Relaxed point defects in InS (Pnnm)

Each is one defect in a periodic cell, named by the atoms that it adds and removes. Nearby atoms may have rearranged, and its site needn't be the most stable one. Unless it was free, the lattice is the bulk crystal's, which may come from another functional.

One interstitial H atom (HIn24S24, charge +1), loosely relaxed in r2SCAN:
49
Lattice="9.4137 0 3.9638 4.7069 10.6574 0 0 0 11.8914" pbc="T T T"
S 2.152 1.648 2.005
In 2.993 3.993 1.984
In 6.406 6.551 1.975
S 7.254 8.923 1.957
H 9.069 6.231 3.94
In 0.573 1.285 3.988
In 5.343 1.26 3.981
S 4.528 3.633 3.97
S 9.163 3.69 3.964
S 4.873 7.006 3.968
S 9.994 7.2 3.97
In 8.658 9.504 3.964
S 2.171 1.659 5.946
In 2.948 4.042 5.932
S 12.005 9.002 5.932
S 6.896 1.627 5.962
In 7.601 4.025 5.968
In 6.372 6.533 5.974
S 7.24 8.903 5.953
In 11.432 6.584 6.144
In 5.319 1.227 7.936
In 0.608 1.277 7.92
S 4.535 3.621 7.883
S 9.189 3.66 7.917
S 9.675 6.982 7.927
In 8.843 9.357 7.923
In 13.532 9.418 7.939
S 4.888 7.009 7.972
S 6.88 1.647 9.92
S 2.162 1.662 9.918
In 3.017 4.002 9.883
In 7.64 4.039 9.904
In 6.489 6.573 9.922
In 11.199 6.576 9.918
S 7.283 8.948 9.9
S 11.963 8.973 9.898
In 5.328 1.228 11.899
In 0.603 1.296 11.9
S 4.527 3.622 11.886
S 9.194 3.648 11.881
S 4.909 7.004 11.884
S 9.681 6.982 11.919
In 4.167 9.412 11.88
In 8.856 9.358 11.881
In 13.549 9.422 11.851
In 11.462 6.597 13.684
In 7.623 4.035 13.844
S 12.01 9.019 13.849
S 6.887 1.645 13.89

One interstitial H atom (HIn24S24, charge -1), relaxed in r2SCAN:
49
Lattice="9.4137 0 3.9638 4.7069 10.6574 0 0 0 11.8914" pbc="T T T"
In 2.971 4.049 1.703
S 2.163 1.658 1.967
In 6.482 6.585 1.996
S 7.282 8.961 1.974
In 0.595 1.29 3.947
S 4.454 3.607 3.888
In 5.269 1.24 3.97
In 9.981 1.293 3.976
S 8.976 3.601 3.953
S 4.931 7.016 3.977
S 9.699 6.968 3.968
In 8.874 9.329 3.958
In 13.528 9.403 3.955
In 2.992 4.041 5.934
S 7.278 8.953 5.931
S 11.967 8.988 5.941
S 6.805 1.628 5.986
S 2.141 1.674 5.95
In 7.528 4.02 5.962
In 6.459 6.583 5.964
In 11.248 6.576 5.993
In 0.598 1.275 7.943
S 9.147 3.648 7.903
S 4.922 6.999 7.95
S 9.636 6.992 7.948
In 8.815 9.364 7.933
In 13.537 9.407 7.916
In 5.255 1.247 7.954
S 4.453 3.617 7.98
S 6.933 1.573 9.862
S 2.147 1.651 9.939
In 7.586 4.001 9.916
In 6.482 6.563 9.923
In 11.183 6.553 9.916
S 11.985 8.942 9.899
S 7.232 8.962 9.899
In 2.948 4.044 10.155
In 5.406 1.179 11.881
S 4.898 3.623 11.864
S 9.146 3.635 11.893
H 2.088 4.082 11.878
S 4.933 7.011 11.906
S 9.622 6.99 11.879
In 8.814 9.367 11.866
In 13.542 9.391 11.886
In 7.495 3.995 13.819
In 11.246 6.574 13.822
S 6.9 1.558 13.912
S 11.97 8.982 13.85
